Relaxed surfaces of Ni9Co (P21)

Miller indices refer to the conventional cell with roughly a = 4.9 Å, b = 21.4 Å, c = 4.2 Å, beta = 106.8°. A slab's termination, or an adsorbate's site, needn't be the most stable one. Unless it was free, the lattice is the bulk crystal's, which may come from another functional.

A (001) slab (8 Co and 72 Ni atoms, net moment 64 μB), relaxed in RPBE with the first 42 atoms held:
80
Lattice="5.0031 0 0 0 21.7901 0 0 0 21.9147" pbc="T T F"
Ni 1.242 16.341 5.915
Co 3.75 16.345 5.955
Ni 2.49 18.533 6.145
Ni 4.993 18.542 6.139
Ni 0.008 14.152 6.151
Ni 2.498 14.162 6.156
Ni 1.249 11.973 6.519
Ni 3.758 11.983 6.53
Ni 1.237 20.718 6.518
Ni 3.74 20.706 6.517
Ni 2.487 1.073 6.89
Ni 4.989 1.084 6.891
Ni 0.001 9.813 6.899
Ni 2.501 9.828 6.894
Ni 1.235 3.27 7.273
Ni 3.744 3.254 7.255
Ni 1.246 7.639 7.275
Ni 3.75 7.653 7.274
Ni 2.498 5.447 7.655
Co 4.996 5.444 7.678
Co 1.267 15.158 8.03
Ni 3.757 15.158 8.024
Ni 1.236 17.518 8.024
Ni 3.732 17.532 8.019
Ni 2.501 13.043 8.393
Ni 0.009 13.051 8.403
Ni 4.99 19.65 8.39
Ni 2.482 19.651 8.386
Ni 1.233 0.006 8.763
Ni 3.736 -0.001 8.76
Ni 1.252 10.901 8.764
Ni 3.753 10.894 8.768
Ni 4.988 2.148 9.135
Ni 2.477 2.156 9.125
Ni 0.003 8.756 9.141
Ni 2.499 8.755 9.138
Co 1.219 4.263 9.498
Ni 3.732 4.263 9.504
Ni 1.249 6.623 9.504
Ni 3.756 6.636 9.509
Co 2.498 16.342 9.906
Ni 4.985 16.336 9.922
Ni 1.25 14.167 10.279
Ni 3.75 14.156 10.292
Ni 1.235 18.532 10.266
Ni 3.729 18.538 10.275
Ni 2.482 20.702 10.645
Ni 4.981 20.71 10.646
Ni 2.502 11.992 10.652
Ni 5.003 11.983 10.653
Ni 1.23 1.071 11.016
Ni 3.728 1.083 11.015
Ni 1.251 9.834 11.02
Ni 3.75 9.824 11.024
Ni 2.479 3.251 11.38
Ni 4.98 3.257 11.387
Ni 2.5 7.655 11.4
Ni 4.999 7.652 11.389
Ni 1.239 5.443 11.734
Co 3.731 5.449 11.767
Co 0.003 15.167 12.121
Ni 2.504 15.159 12.145
Ni 2.473 17.538 12.138
Ni 4.976 17.527 12.139
Ni 3.758 13.05 12.531
Ni 1.249 13.05 12.529
Ni 1.224 19.652 12.517
Ni 3.727 19.654 12.525
Ni 4.975 0.006 12.881
Ni 0.002 10.912 12.888
Ni 2.503 10.902 12.89
Ni 2.475 21.783 12.881
Ni 1.214 2.143 13.246
Ni 3.72 2.137 13.265
Ni 1.254 8.772 13.255
Ni 3.757 8.774 13.261
Co 4.94 4.269 13.545
Ni 2.462 4.24 13.573
Ni 0.001 6.664 13.586
Ni 2.515 6.665 13.588

A (001) slab (8 Co and 72 Ni atoms, net moment 64 μB), relaxed in RPBE with the first 44 atoms held:
80
Lattice="5.0031 0 0 0 21.7901 0 0 0 21.9147" pbc="T T F"
Ni 2.464 4.241 5.834
Ni 2.51 6.665 5.82
Ni 5 6.662 5.814
Co 4.942 4.27 5.86
Ni 3.722 2.14 6.148
Ni 3.752 8.771 6.148
Ni 1.215 2.146 6.165
Ni 1.25 8.77 6.153
Ni 4.977 0.007 6.53
Ni 2.5 10.9 6.522
Ni 5.002 10.91 6.527
Ni 2.477 21.784 6.531
Ni 1.245 13.047 6.889
Ni 3.756 13.047 6.887
Ni 1.226 19.654 6.898
Ni 3.729 19.656 6.892
Ni 2.502 15.158 7.271
Co 5.003 15.165 7.295
Ni 2.478 17.539 7.278
Ni 4.978 17.527 7.276
Co 3.73 5.449 7.641
Ni 1.239 5.444 7.676
Ni 2.481 3.257 8.03
Ni 4.981 3.274 8.022
Ni 2.497 7.648 8.012
Ni 4.994 7.638 8.012
Ni 1.231 1.078 8.39
Ni 3.729 1.088 8.395
Ni 1.248 9.823 8.388
Ni 3.747 9.813 8.387
Ni 2.501 11.983 8.761
Ni 4.999 11.973 8.766
Ni 2.483 20.708 8.77
Ni 4.982 20.718 8.769
Ni 1.249 14.169 9.134
Ni 3.749 14.152 9.126
Ni 1.236 18.533 9.144
Ni 3.733 18.543 9.144
Co 2.498 16.342 9.509
Ni 4.985 16.336 9.492
Co 1.219 4.263 9.917
Ni 3.732 4.263 9.911
Ni 1.249 6.623 9.911
Ni 3.756 6.636 9.906
Ni 2.479 2.158 10.285
Ni 4.987 2.157 10.291
Ni 2.497 8.751 10.276
Ni 5.002 8.751 10.277
Ni 1.233 0.012 10.657
Ni 3.735 0.004 10.659
Ni 1.25 10.894 10.655
Ni 3.75 10.884 10.65
Ni 0.006 13.039 11.012
Ni 2.499 13.028 11.022
Ni 2.482 19.665 11.025
Ni 4.989 19.66 11.021
Co 1.266 15.137 11.382
Ni 3.754 15.144 11.37
Ni 1.234 17.526 11.367
Ni 3.736 17.54 11.373
Co 4.995 5.444 11.736
Ni 2.498 5.447 11.76
Ni 1.236 3.273 12.144
Ni 1.244 7.635 12.141
Ni 3.748 7.649 12.143
Ni 3.743 3.258 12.163
Ni 2.487 1.078 12.527
Ni 4.988 1.088 12.529
Ni 2.499 9.823 12.525
Ni 5.002 9.808 12.521
Ni 1.247 11.968 12.9
Ni 3.757 11.977 12.888
Ni 1.236 20.72 12.898
Ni 3.74 20.708 12.899
Ni 0.005 14.151 13.258
Ni 2.498 14.159 13.254
Ni 2.49 18.529 13.255
Ni 4.993 18.539 13.263
Co 3.749 16.344 13.435
Ni 1.241 16.342 13.48

A (001) slab with H added as an adsorbate (8 Co, 1 H and 72 Ni atoms, net moment 64.3 μB), relaxed in RPBE with the first 44 atoms held:
81
Lattice="5.0031 0 0 0 21.7901 0 0 0 21.9147" pbc="T T F"
Ni 2.464 4.241 5.834
Ni 2.51 6.665 5.82
Ni 5 6.662 5.814
Co 4.942 4.27 5.86
Ni 3.722 2.14 6.148
Ni 3.752 8.771 6.148
Ni 1.215 2.146 6.165
Ni 1.25 8.77 6.153
Ni 4.977 0.007 6.53
Ni 2.5 10.9 6.522
Ni 5.002 10.91 6.527
Ni 2.477 21.784 6.531
Ni 1.245 13.047 6.889
Ni 3.756 13.047 6.887
Ni 1.226 19.654 6.898
Ni 3.729 19.656 6.892
Ni 2.502 15.158 7.271
Co 5.003 15.165 7.295
Ni 2.478 17.539 7.278
Ni 4.978 17.527 7.276
Co 3.73 5.449 7.641
Ni 1.239 5.444 7.676
Ni 2.481 3.257 8.03
Ni 4.981 3.274 8.022
Ni 2.497 7.648 8.012
Ni 4.994 7.638 8.012
Ni 1.231 1.078 8.39
Ni 3.729 1.088 8.395
Ni 1.248 9.823 8.388
Ni 3.747 9.813 8.387
Ni 2.501 11.983 8.761
Ni 4.999 11.973 8.766
Ni 2.483 20.708 8.77
Ni 4.982 20.718 8.769
Ni 1.249 14.169 9.134
Ni 3.749 14.152 9.126
Ni 1.236 18.533 9.144
Ni 3.733 18.543 9.144
Co 2.498 16.342 9.509
Ni 4.985 16.336 9.492
Co 1.219 4.263 9.917
Ni 3.732 4.263 9.911
Ni 1.249 6.623 9.911
Ni 3.756 6.636 9.906
Ni 2.479 2.156 10.285
Ni 4.986 2.155 10.291
Ni 2.497 8.752 10.276
Ni 5.002 8.752 10.278
Ni 1.233 0.01 10.656
Ni 3.735 -0.002 10.667
Ni 1.25 10.894 10.655
Ni 3.75 10.886 10.651
Ni 0.008 13.04 11.012
Ni 2.498 13.029 11.023
Ni 2.481 19.661 11.021
Ni 4.987 19.657 11.017
Co 1.267 15.143 11.385
Ni 3.755 15.142 11.369
Ni 1.231 17.536 11.378
Ni 3.733 17.538 11.374
Co 4.995 5.444 11.735
Ni 2.498 5.448 11.757
Ni 1.236 3.275 12.143
Ni 1.244 7.635 12.141
Ni 3.748 7.649 12.142
Ni 3.743 3.26 12.162
Ni 2.486 1.082 12.523
Ni 4.987 1.092 12.525
Ni 2.5 9.821 12.523
Ni 5.002 9.806 12.519
Ni 1.248 11.965 12.898
Ni 3.757 11.974 12.886
Ni 1.235 20.737 12.884
Ni 3.738 20.718 12.926
Ni 0.007 14.145 13.258
Ni 2.498 14.153 13.254
Ni 2.484 18.531 13.283
Ni 4.997 18.538 13.291
Co 3.749 16.328 13.432
Ni 1.241 16.339 13.479
H 3.738 19.409 14.058

A (001) slab with H added as an adsorbate (8 Co, 1 H and 72 Ni atoms, net moment 64.3 μB), relaxed in RPBE with the first 42 atoms held:
81
Lattice="5.0031 0 0 0 21.7901 0 0 0 21.9147" pbc="T T F"
Ni 1.242 16.341 5.915
Co 3.75 16.345 5.955
Ni 2.49 18.533 6.145
Ni 4.993 18.542 6.139
Ni 0.008 14.152 6.151
Ni 2.498 14.162 6.156
Ni 1.249 11.973 6.519
Ni 3.758 11.983 6.53
Ni 1.237 20.718 6.518
Ni 3.74 20.706 6.517
Ni 2.487 1.073 6.89
Ni 4.989 1.084 6.891
Ni 0.001 9.813 6.899
Ni 2.501 9.828 6.894
Ni 1.235 3.27 7.273
Ni 3.744 3.254 7.255
Ni 1.246 7.639 7.275
Ni 3.75 7.653 7.274
Ni 2.498 5.447 7.655
Co 4.996 5.444 7.678
Co 1.267 15.158 8.03
Ni 3.757 15.158 8.024
Ni 1.236 17.518 8.024
Ni 3.732 17.532 8.019
Ni 2.501 13.043 8.393
Ni 0.009 13.051 8.403
Ni 4.99 19.65 8.39
Ni 2.482 19.651 8.386
Ni 1.233 0.006 8.763
Ni 3.736 -0.001 8.76
Ni 1.252 10.901 8.764
Ni 3.753 10.894 8.768
Ni 4.988 2.148 9.135
Ni 2.477 2.156 9.125
Ni 0.003 8.756 9.141
Ni 2.499 8.755 9.138
Co 1.219 4.263 9.498
Ni 3.732 4.263 9.504
Ni 1.249 6.623 9.504
Ni 3.756 6.636 9.509
Co 2.498 16.342 9.906
Ni 4.985 16.336 9.922
Ni 1.249 14.167 10.28
Ni 3.75 14.156 10.292
Ni 1.235 18.533 10.267
Ni 3.728 18.539 10.276
Ni 2.482 20.703 10.646
Ni 4.98 20.711 10.647
Ni 0 11.982 10.653
Ni 2.501 11.99 10.652
Ni 1.23 1.072 11.016
Ni 3.728 1.086 11.015
Ni 1.251 9.822 11.032
Ni 3.75 9.822 11.021
Ni 2.48 3.254 11.381
Ni 4.98 3.26 11.386
Ni 4.997 7.648 11.386
Ni 2.501 7.652 11.396
Ni 1.241 5.444 11.728
Co 3.732 5.455 11.775
Co 0.003 15.171 12.121
Ni 2.504 15.164 12.143
Ni 2.473 17.539 12.138
Ni 4.975 17.528 12.139
Ni 1.249 13.054 12.528
Ni 3.759 13.056 12.529
Ni 1.224 19.653 12.516
Ni 3.726 19.655 12.525
Ni 4.975 0.007 12.88
Ni 0.003 10.921 12.883
Ni 2.504 10.911 12.885
Ni 2.474 21.783 12.879
Ni 1.213 2.143 13.244
Ni 3.757 8.793 13.247
Ni 3.719 2.136 13.264
Ni 1.254 8.79 13.289
Co 4.937 4.268 13.539
Ni 2.459 4.237 13.569
Ni 2.524 6.668 13.609
Ni 4.999 6.666 13.611
H 1.257 7.502 14.431

A (001) slab with OH added as an adsorbate (8 Co, 1 H, 72 Ni and 1 O atoms, net moment 65 μB), relaxed in RPBE with the first 42 atoms held:
82
Lattice="5.0031 0 0 0 21.7901 0 0 0 21.9147" pbc="T T F"
Ni 1.242 16.341 5.915
Co 3.75 16.345 5.955
Ni 2.49 18.533 6.145
Ni 4.993 18.542 6.139
Ni 0.008 14.152 6.151
Ni 2.498 14.162 6.156
Ni 1.249 11.973 6.519
Ni 3.758 11.983 6.53
Ni 1.237 20.718 6.518
Ni 3.74 20.706 6.517
Ni 2.487 1.073 6.89
Ni 4.989 1.084 6.891
Ni 0.001 9.813 6.899
Ni 2.501 9.828 6.894
Ni 1.235 3.27 7.273
Ni 3.744 3.254 7.255
Ni 1.246 7.639 7.275
Ni 3.75 7.653 7.274
Ni 2.498 5.447 7.655
Co 4.996 5.444 7.678
Co 1.267 15.158 8.03
Ni 3.757 15.158 8.024
Ni 1.236 17.518 8.024
Ni 3.732 17.532 8.019
Ni 2.501 13.043 8.393
Ni 0.009 13.051 8.403
Ni 4.99 19.65 8.39
Ni 2.482 19.651 8.386
Ni 1.233 0.006 8.763
Ni 3.736 -0.001 8.76
Ni 1.252 10.901 8.764
Ni 3.753 10.894 8.768
Ni 4.988 2.148 9.135
Ni 2.477 2.156 9.125
Ni 0.003 8.756 9.141
Ni 2.499 8.755 9.138
Co 1.219 4.263 9.498
Ni 3.732 4.263 9.504
Ni 1.249 6.623 9.504
Ni 3.756 6.636 9.509
Co 2.498 16.342 9.906
Ni 4.985 16.336 9.922
Ni 1.248 14.167 10.28
Ni 3.748 14.157 10.293
Ni 1.236 18.532 10.266
Ni 3.729 18.538 10.275
Ni 2.482 20.701 10.645
Ni 4.981 20.709 10.646
Ni 2.5 11.993 10.651
Ni 5 11.983 10.652
Ni 1.228 1.071 11.013
Ni 3.73 1.084 11.013
Ni 1.245 9.831 11.016
Ni 3.75 9.821 11.021
Ni 2.476 3.243 11.362
Ni 4.976 3.271 11.406
Ni 4.992 7.625 11.431
Ni 2.495 7.658 11.378
Ni 1.221 5.439 11.743
Co 3.747 5.444 11.787
Ni 2.501 15.162 12.144
Co 5.002 15.171 12.122
Ni 2.475 17.537 12.137
Ni 4.977 17.526 12.138
Ni 1.243 13.054 12.528
Ni 3.754 13.054 12.529
Ni 1.225 19.65 12.516
Ni 3.728 19.652 12.524
Ni 4.976 -0.002 12.878
Ni 2.495 10.905 12.885
Ni 4.998 10.921 12.884
Ni 2.476 21.783 12.877
Ni 1.211 2.138 13.235
Ni 1.24 8.787 13.243
Ni 3.724 2.129 13.256
Ni 3.744 8.79 13.251
Ni 2.47 4.217 13.52
Ni 2.494 6.686 13.532
Co 4.942 4.238 13.68
Ni 4.984 6.692 13.709
O 0.061 5.432 15.228
H 4.251 5.445 15.763

A (001) slab with OH added as an adsorbate (8 Co, 1 H, 72 Ni and 1 O atoms, net moment 64.8 μB), relaxed in RPBE with the first 42 atoms held:
82
Lattice="5.0031 0 0 0 21.7901 0 0 0 21.9147" pbc="T T F"
Ni 1.242 16.341 5.915
Co 3.75 16.345 5.955
Ni 2.49 18.533 6.145
Ni 4.993 18.542 6.139
Ni 0.008 14.152 6.151
Ni 2.498 14.162 6.156
Ni 1.249 11.973 6.519
Ni 3.758 11.983 6.53
Ni 1.237 20.718 6.518
Ni 3.74 20.706 6.517
Ni 2.487 1.073 6.89
Ni 4.989 1.084 6.891
Ni 0.001 9.813 6.899
Ni 2.501 9.828 6.894
Ni 1.235 3.27 7.273
Ni 3.744 3.254 7.255
Ni 1.246 7.639 7.275
Ni 3.75 7.653 7.274
Ni 2.498 5.447 7.655
Co 4.996 5.444 7.678
Co 1.267 15.158 8.03
Ni 3.757 15.158 8.024
Ni 1.236 17.518 8.024
Ni 3.732 17.532 8.019
Ni 2.501 13.043 8.393
Ni 0.009 13.051 8.403
Ni 4.99 19.65 8.39
Ni 2.482 19.651 8.386
Ni 1.233 0.006 8.763
Ni 3.736 -0.001 8.76
Ni 1.252 10.901 8.764
Ni 3.753 10.894 8.768
Ni 4.988 2.148 9.135
Ni 2.477 2.156 9.125
Ni 0.003 8.756 9.141
Ni 2.499 8.755 9.138
Co 1.219 4.263 9.498
Ni 3.732 4.263 9.504
Ni 1.249 6.623 9.504
Ni 3.756 6.636 9.509
Co 2.498 16.342 9.906
Ni 4.985 16.336 9.922
Ni 1.245 14.167 10.279
Ni 3.746 14.156 10.291
Ni 1.239 18.53 10.264
Ni 3.733 18.535 10.273
Ni 2.485 20.7 10.64
Ni 4.987 20.708 10.641
Ni 2.498 11.993 10.651
Ni 4.999 11.984 10.653
Ni 3.732 1.08 10.997
Ni 1.247 9.836 11.017
Ni 3.747 9.826 11.021
Ni 1.235 1.09 11.052
Ni 2.481 3.263 11.39
Ni 4.983 3.274 11.394
Ni 2.494 7.658 11.392
Ni 4.995 7.651 11.383
Ni 1.24 5.436 11.752
Co 3.722 5.438 11.784
Ni 2.495 15.155 12.144
Co 4.997 15.162 12.122
Ni 2.484 17.525 12.133
Ni 4.986 17.515 12.135
Ni 1.24 13.051 12.529
Ni 3.75 13.051 12.53
Ni 1.234 19.634 12.51
Ni 3.738 19.636 12.519
Ni 2.493 10.908 12.886
Ni 4.997 10.918 12.884
Ni 2.491 21.75 12.868
Ni 4.986 21.761 12.871
Ni 3.74 2.079 13.2
Ni 1.239 8.781 13.25
Ni 1.233 2.079 13.313
Ni 3.744 8.788 13.256
Ni 2.555 4.264 13.647
Co 4.944 4.279 13.593
Ni 2.498 6.692 13.574
Ni 4.98 6.684 13.57
O 1.204 3.418 14.869
H 1.207 3.257 15.827
